Relaxed structures from a DFT study of one CO molecule in organosilicate glass (SiCOH) with CH2 as a quarter of its bridges (modelled as Si32C16O48H32)

They can include metastable forms, forms that only their symmetry keeps from distorting, and reference structures, such as a clean host or a free molecule. Many lattices were held, and may come from another functional. Learned potentials proposed many of the starting structures, and made any amorphous part.

A cell of the film with one added CO (17 C, 32 H, 49 O and 32 Si atoms), relaxed in r2SCAN+rVV10:
130
Lattice="12.0024 0.1335 0.069 0.1336 11.9619 -0.0575 0.0689 -0.0571 11.9627" pbc="T T T"
H 7.166 0.163 0.141
H 1.13 5.512 0.089
Si 3.185 9.646 0.071
C 4.72 8.636 0.338
H 4.349 7.595 0.376
O 10.406 10.008 0.434
C 8.236 11.79 0.545
O 5.225 2.762 0.614
H 8.751 0.713 0.688
O 1.799 1.815 1.034
O 6.331 5.013 1.442
O 7.1 7.536 1.443
Si 10.405 6.495 1.511
O 2.34 9.825 1.458
H 9.084 4.466 1.693
Si 5.927 8.658 1.738
C 2.453 1.346 1.837
Si 5.68 3.598 1.903
O 11.868 5.99 2.022
Si 10.441 9.579 1.988
O 10.219 7.988 2.117
O 6.634 10.082 2.059
C 9.06 5.446 2.184
Si 7.336 6.083 2.157
Si 7.892 11.113 2.222
O 11.876 10.012 2.575
O 6.785 2.738 2.696
Si 1.4 9.383 2.71
O 2.29 5.348 2.785
O 9.222 10.323 2.761
O 4.413 3.838 2.862
O 1.39 7.784 2.951
Si 0.957 6.225 3.103
O 5.146 8.166 3.093
H 9.273 5.279 3.25
O 7.415 0.276 3.389
O 6.849 6.257 3.719
H 4.195 11.785 3.682
Si 3.456 4.767 3.767
Si 7.154 1.785 3.953
H 9.159 3.123 4.048
O 1.927 10.128 4.031
Si 5.522 7.048 4.216
H 5.279 10.506 4.191
O 4.301 6.012 4.394
H 11.426 5.147 4.544
C 4.523 11.208 4.56
H 2.211 2.934 4.724
C 0.236 5.705 4.745
C 8.605 2.538 4.794
O 5.874 1.66 4.956
H 9.281 1.719 5.082
C 2.668 3.847 5.135
Si 3.043 10.29 5.178
H 11.768 6.691 5.324
O 5.831 7.763 5.637
O 3.434 8.804 5.721
Si 5.152 0.462 5.772
H 3.411 3.518 5.873
Si 1.335 4.827 5.971
H 9.627 5.632 6.005
H 7.894 5.895 6.161
Si 8.477 3.478 6.431
O 2.374 11.111 6.419
C 8.736 5.318 6.565
Si 4.68 8.319 6.64
O 3.982 1.122 6.71
O 6.372 11.747 6.741
O 0.491 3.81 6.942
O 1.971 5.988 6.906
H 11.049 0.28 6.995
H 6.091 3.618 7.139
O 9.775 2.878 7.239
H 9.492 11.865 7.272
Si 2.694 0.401 7.396
O 1.454 1.414 7.424
H 6.748 1.994 7.371
C 6.98 3.061 7.46
O 5.17 9.56 7.535
O 4.214 7.136 7.618
C 10.311 0.192 7.803
Si 6.298 10.649 7.944
O 7.726 9.916 8.031
Si 0.853 2.745 8.112
Si 2.721 6.749 8.099
H 11.327 6.251 8.223
Si 8.942 5.861 8.363
O 8.385 7.394 8.417
H 1.182 10.567 8.423
Si 10.082 1.907 8.504
O 1.881 8.072 8.485
O 10.187 9.36 8.526
O 3.2 11.837 8.821
H 10.926 4.693 8.886
Si 8.666 8.904 8.891
O 11.547 2.461 9.043
C 10.7 5.762 8.989
Si 10.835 10.815 8.955
O 1.981 3.355 9.086
Si 7.392 3.407 9.228
O 7.99 4.931 9.327
C 0.59 10.38 9.325
O 2.898 5.819 9.391
C 5.908 11.38 9.595
H 6.423 0.299 9.764
C 8.733 2.212 9.78
Si 1.185 8.707 9.821
H 8.3 1.245 10.058
O 6.039 3.306 10.146
H 0.897 11.134 10.059
Si 4.206 11.912 10.096
Si 2.329 4.522 10.168
H 6.272 10.662 10.339
O 10.003 11.343 10.275
O 12.065 7.805 10.427
O 4.136 1.493 10.61
Si 11.487 6.287 10.597
H 9.204 2.592 10.698
C 8.375 9.071 10.715
H 7.304 9.034 10.929
O 2.319 8.787 10.987
Si 4.775 2.898 11.059
O 3.587 3.994 11.056
C 0.836 4.986 11.127
H 8.791 8.17 11.187
O 3.626 11.031 11.345
H 5.342 8.616 11.351
H 0.341 4.059 11.457
Si 9.26 10.527 11.462
O 10.421 6.381 11.853

A cell of the film with one added CO (17 C, 32 H, 49 O and 32 Si atoms), relaxed in r2SCAN+rVV10:
130
Lattice="12.0024 0.1335 0.069 0.1336 11.9619 -0.0575 0.0689 -0.0571 11.9627" pbc="T T T"
H 7.18 0.158 0.145
C 0.158 0.957 0.067
H 1.145 5.529 0.097
Si 3.194 9.637 0.085
H 4.359 7.581 0.397
C 4.727 8.622 0.352
O 10.429 10.017 0.451
O 5.258 2.762 0.629
C 8.25 11.792 0.552
H 8.757 0.719 0.701
O 11.333 1.673 0.654
O 6.345 5.017 1.462
Si 10.421 6.495 1.526
O 7.116 7.538 1.459
O 2.352 9.812 1.474
H 9.101 4.465 1.716
Si 5.937 8.655 1.75
Si 5.698 3.6 1.921
O 11.883 5.989 2.037
Si 10.455 9.582 2.002
O 10.237 7.991 2.127
O 6.643 10.083 2.064
C 9.077 5.448 2.203
Si 7.353 6.086 2.175
Si 7.902 11.113 2.228
O 11.888 10.017 2.595
O 6.804 2.747 2.719
Si 1.411 9.381 2.727
O 2.307 5.355 2.802
O 9.231 10.323 2.77
O 4.428 3.837 2.875
O 1.393 7.785 2.979
Si 0.969 6.223 3.123
O 5.16 8.165 3.107
H 9.29 5.286 3.269
O 7.423 0.276 3.396
O 6.867 6.261 3.737
H 4.214 11.78 3.694
Si 3.471 4.766 3.78
Si 7.17 1.783 3.969
O 1.942 10.131 4.045
H 9.185 3.103 4.07
Si 5.537 7.048 4.232
H 5.293 10.503 4.208
O 4.32 6.007 4.412
H 11.438 5.138 4.561
C 4.536 11.205 4.575
H 2.218 2.933 4.721
C 8.621 2.527 4.815
C 0.248 5.695 4.763
O 5.887 1.656 4.97
H 9.29 1.704 5.111
C 2.679 3.838 5.143
Si 3.056 10.286 5.194
H 11.779 6.68 5.344
O 5.845 7.768 5.652
O 3.445 8.8 5.737
Si 5.166 0.46 5.788
H 3.419 3.499 5.879
Si 1.35 4.817 5.986
H 9.632 5.633 6.017
H 7.898 5.89 6.176
Si 8.49 3.475 6.447
O 2.389 11.107 6.435
C 8.743 5.316 6.579
O 3.996 1.116 6.729
Si 4.693 8.317 6.656
O 6.387 11.742 6.752
O 1.997 5.974 6.916
H 11.042 0.283 6.998
O 0.507 3.805 6.965
H 6.101 3.607 7.15
O 9.788 2.884 7.262
H 9.489 11.865 7.289
Si 2.707 0.395 7.415
O 1.466 1.408 7.44
H 6.764 1.985 7.384
C 6.992 3.053 7.473
O 4.234 7.131 7.632
O 5.175 9.562 7.551
C 10.312 0.192 7.813
O 7.732 9.909 8.047
Si 6.307 10.647 7.96
Si 0.864 2.736 8.132
Si 2.745 6.732 8.113
H 11.333 6.249 8.235
Si 8.949 5.857 8.377
O 8.393 7.39 8.438
H 1.178 10.516 8.368
Si 10.088 1.904 8.521
O 1.898 8.047 8.502
O 10.194 9.358 8.533
O 3.21 11.836 8.841
H 10.937 4.691 8.9
Si 8.676 8.901 8.906
C 10.708 5.759 9.002
Si 10.851 10.811 8.957
O 11.557 2.448 9.064
O 1.989 3.34 9.115
Si 7.397 3.401 9.242
O 7.997 4.925 9.34
C 0.61 10.366 9.293
O 2.93 5.797 9.4
C 5.921 11.391 9.606
H 6.424 0.32 9.757
C 8.741 2.208 9.799
Si 1.197 8.702 9.825
H 0.948 11.137 9.995
H 8.311 1.242 10.084
Si 4.217 11.909 10.117
O 6.039 3.3 10.153
Si 2.345 4.514 10.187
O 10.041 11.343 10.29
O 12.065 7.811 10.432
H 6.3 10.688 10.356
O 4.142 1.487 10.639
Si 11.497 6.292 10.607
H 9.211 2.596 10.714
C 8.394 9.077 10.73
O 2.321 8.786 11
H 7.323 9.047 10.95
Si 4.786 2.891 11.082
O 3.593 3.985 11.087
C 0.852 4.997 11.138
H 8.807 8.176 11.205
H 5.347 8.6 11.364
O 3.65 11.014 11.359
H 0.347 4.078 11.475
Si 9.284 10.532 11.474
O 10.435 6.38 11.867

A cell of the film with one added CO (17 C, 32 H, 49 O and 32 Si atoms), relaxed in r2SCAN+rVV10:
130
Lattice="12.0024 0.1335 0.069 0.1336 11.9619 -0.0575 0.0689 -0.0571 11.9627" pbc="T T T"
H 7.184 0.209 0.146
H 1.134 5.53 0.099
Si 3.217 9.69 0.07
C 4.752 8.682 0.341
H 4.382 7.641 0.38
O 10.428 10.056 0.43
C 8.256 11.838 0.547
O 5.26 2.821 0.609
H 8.771 0.761 0.685
C 1.83 1.702 1.038
O 6.364 5.065 1.451
Si 10.431 6.541 1.515
O 7.131 7.588 1.456
O 2.371 9.87 1.456
H 9.111 4.511 1.733
Si 5.954 8.707 1.745
O 2.458 1.415 1.941
Si 5.711 3.649 1.904
O 11.896 6.037 2.023
Si 10.469 9.628 1.984
O 10.251 8.037 2.115
O 6.66 10.132 2.066
C 9.089 5.5 2.206
Si 7.365 6.135 2.172
Si 7.92 11.161 2.226
O 11.905 10.062 2.567
O 6.813 2.782 2.692
Si 1.428 9.431 2.706
O 2.316 5.394 2.783
O 9.25 10.37 2.76
O 4.447 3.891 2.866
O 1.416 7.833 2.95
Si 0.985 6.274 3.103
O 5.171 8.218 3.098
H 9.306 5.354 3.273
O 7.447 0.324 3.395
O 6.87 6.309 3.731
H 4.218 11.839 3.682
Si 3.482 4.814 3.767
Si 7.182 1.834 3.953
H 9.174 3.187 4.041
O 1.952 10.178 4.028
Si 5.541 7.099 4.223
H 5.299 10.559 4.187
O 4.321 6.063 4.397
H 11.454 5.198 4.547
C 4.544 11.26 4.559
H 2.234 2.984 4.719
C 0.265 5.755 4.747
C 8.633 2.593 4.789
O 5.9 1.71 4.954
H 9.32 1.78 5.068
C 2.693 3.894 5.134
Si 3.065 10.341 5.179
H 11.798 6.741 5.325
O 5.85 7.813 5.646
O 3.455 8.858 5.726
Si 5.178 0.513 5.771
H 3.435 3.562 5.871
Si 1.362 4.876 5.972
H 9.656 5.682 6.002
H 7.923 5.944 6.156
Si 8.506 3.528 6.428
O 2.396 11.163 6.419
C 8.765 5.368 6.562
Si 4.699 8.373 6.647
O 4.009 1.171 6.712
O 6.4 11.796 6.736
O 0.515 3.86 6.942
O 2.001 6.033 6.909
H 11.081 0.33 7
H 6.117 3.667 7.131
O 9.8 2.924 7.237
H 9.523 11.915 7.272
Si 2.719 0.452 7.396
O 1.479 1.465 7.425
H 6.776 2.043 7.363
C 7.006 3.11 7.454
O 5.191 9.617 7.538
O 4.232 7.197 7.631
C 10.34 0.242 7.807
Si 6.324 10.702 7.943
O 7.75 9.965 8.031
Si 0.877 2.796 8.112
Si 2.739 6.799 8.106
H 11.346 6.325 8.228
Si 8.966 5.912 8.359
O 8.407 7.444 8.415
Si 10.107 1.957 8.505
O 1.887 8.116 8.487
O 10.211 9.407 8.529
H 1.215 10.629 8.457
O 3.225 11.889 8.822
H 10.96 4.754 8.87
Si 8.69 8.952 8.892
O 11.571 2.514 9.044
C 10.725 5.82 8.987
Si 10.857 10.864 8.96
O 2.009 3.405 9.083
Si 7.414 3.456 9.222
O 8.013 4.98 9.32
C 0.61 10.428 9.347
O 2.917 5.871 9.399
C 5.937 11.447 9.589
H 6.437 0.379 9.738
C 8.756 2.263 9.778
Si 1.205 8.751 9.831
H 8.326 1.296 10.062
O 6.055 3.356 10.133
H 0.903 11.175 10.095
Si 4.099 0.001 10.154
Si 2.349 4.569 10.171
H 6.321 10.748 10.342
O 10.015 11.392 10.273
O 12.088 7.85 10.447
O 4.156 1.541 10.622
Si 11.507 6.332 10.602
H 9.226 2.65 10.695
C 8.392 9.119 10.715
H 7.318 9.091 10.921
O 2.352 8.829 10.985
Si 4.799 2.95 11.058
O 3.607 4.043 11.06
C 0.85 5.021 11.125
H 8.797 8.215 11.192
O 3.656 11.074 11.342
H 0.35 4.088 11.429
H 5.376 8.66 11.355
Si 9.278 10.574 11.463
O 10.439 6.418 11.857

A cell of the film with one added CO (17 C, 32 H, 49 O and 32 Si atoms), relaxed in r2SCAN+rVV10:
130
Lattice="12.0024 0.1335 0.069 0.1336 11.9619 -0.0575 0.0689 -0.0571 11.9627" pbc="T T T"
Si 3.343 9.725 0.039
H 0.914 4.939 0.17
C 5.064 9.069 0.345
H 7.126 11.92 0.335
O 2.867 6.597 0.378
O 10.338 9.933 0.434
O 5.049 2.779 0.553
C 8.126 11.654 0.702
H 8.578 0.624 0.75
C 3.849 6.247 0.83
O 2.458 9.73 1.404
O 6.515 4.75 1.526
Si 10.434 6.472 1.516
O 7.058 7.383 1.48
Si 5.654 3.423 1.884
H 9.204 4.407 1.91
Si 6.014 8.6 1.867
O 11.927 5.981 1.955
Si 10.52 9.529 1.982
Si 7.365 5.952 2.215
O 10.246 7.952 2.151
C 9.133 5.437 2.28
O 6.84 9.882 2.442
O 12.009 9.913 2.432
Si 8.012 11.019 2.438
O 6.597 2.289 2.53
Si 1.514 9.285 2.645
O 2.277 5.181 2.807
O 4.473 3.755 2.929
O 1.518 7.692 2.924
O 9.429 10.334 2.865
Si 0.999 6.157 3.065
O 5.111 8.055 3.117
H 9.386 5.41 3.35
O 7.61 0.188 3.629
H 4.242 11.712 3.687
Si 3.459 4.651 3.801
O 6.814 6.138 3.758
Si 7.12 1.709 3.954
H 8.082 3.834 4.049
O 1.987 10.055 3.972
Si 5.488 6.938 4.246
H 5.309 10.431 4.228
H 9.364 2.669 4.299
H 11.434 5.086 4.449
O 4.25 5.93 4.421
C 8.341 2.927 4.608
C 4.547 11.136 4.574
C 0.217 5.664 4.676
H 2.198 2.86 4.841
O 5.865 1.597 4.986
C 2.657 3.794 5.195
H 11.717 6.644 5.231
Si 3.052 10.226 5.163
O 5.796 7.634 5.678
O 3.433 8.751 5.731
Si 5.156 0.391 5.795
Si 1.291 4.819 5.935
H 3.38 3.517 5.973
H 9.897 5.432 6.139
H 8.193 5.881 6.144
Si 8.448 3.452 6.402
O 2.342 11.055 6.373
C 8.938 5.239 6.638
O 3.97 1.044 6.717
Si 4.658 8.244 6.665
O 6.39 11.689 6.752
O 0.406 3.782 6.851
O 1.859 6.021 6.864
O 9.64 2.506 7.011
H 11.391 12.032 7.104
H 6.139 3.91 7.196
O 1.41 1.365 7.348
H 6.532 2.189 7.332
H 9.69 11.615 7.265
Si 2.648 0.342 7.356
C 6.935 3.198 7.458
O 5.213 9.479 7.527
O 4.108 7.113 7.664
C 10.568 11.971 7.827
Si 6.324 10.582 7.945
Si 0.786 2.704 8.005
Si 2.579 6.779 8.081
O 7.763 9.868 8.077
H 11.274 6.718 8.325
Si 10.043 1.757 8.399
Si 9.056 5.839 8.412
O 8.38 7.33 8.44
O 1.766 8.126 8.475
H 11.257 5.004 8.637
O 10.216 9.247 8.711
O 3.128 11.783 8.795
O 11.455 2.464 8.91
O 1.929 3.323 8.957
C 10.827 5.954 8.982
Si 8.658 8.828 8.962
Si 7.437 3.405 9.225
Si 10.826 10.721 9.152
H 1.239 10.971 9.326
O 8.172 4.863 9.392
O 2.65 5.84 9.373
C 5.876 11.332 9.568
C 8.692 2.085 9.665
H 6.41 0.233 9.762
H 8.188 1.127 9.838
C 0.501 10.33 9.818
Si 1.291 8.671 9.948
Si 4.183 11.931 10.033
Si 2.227 4.456 10.088
O 6.108 3.365 10.185
H 6.21 10.598 10.307
O 9.813 11.288 10.333
O 4.175 1.542 10.399
H 9.169 2.33 10.625
O 0.341 7.55 10.638
Si 11.561 6.245 10.671
C 8.286 8.965 10.771
H 0.425 10.71 10.848
O 3.571 4.008 10.879
O 2.646 8.809 10.862
H 7.21 8.889 10.921
Si 4.764 2.927 10.96
H 0.124 3.781 11.067
C 0.71 4.712 11.088
H 8.706 8.069 11.25
O 3.599 11.171 11.358
Si 9.128 10.437 11.537
H 5.26 8.171 11.609
O 10.418 6.367 11.86
H 5.765 9.813 11.905
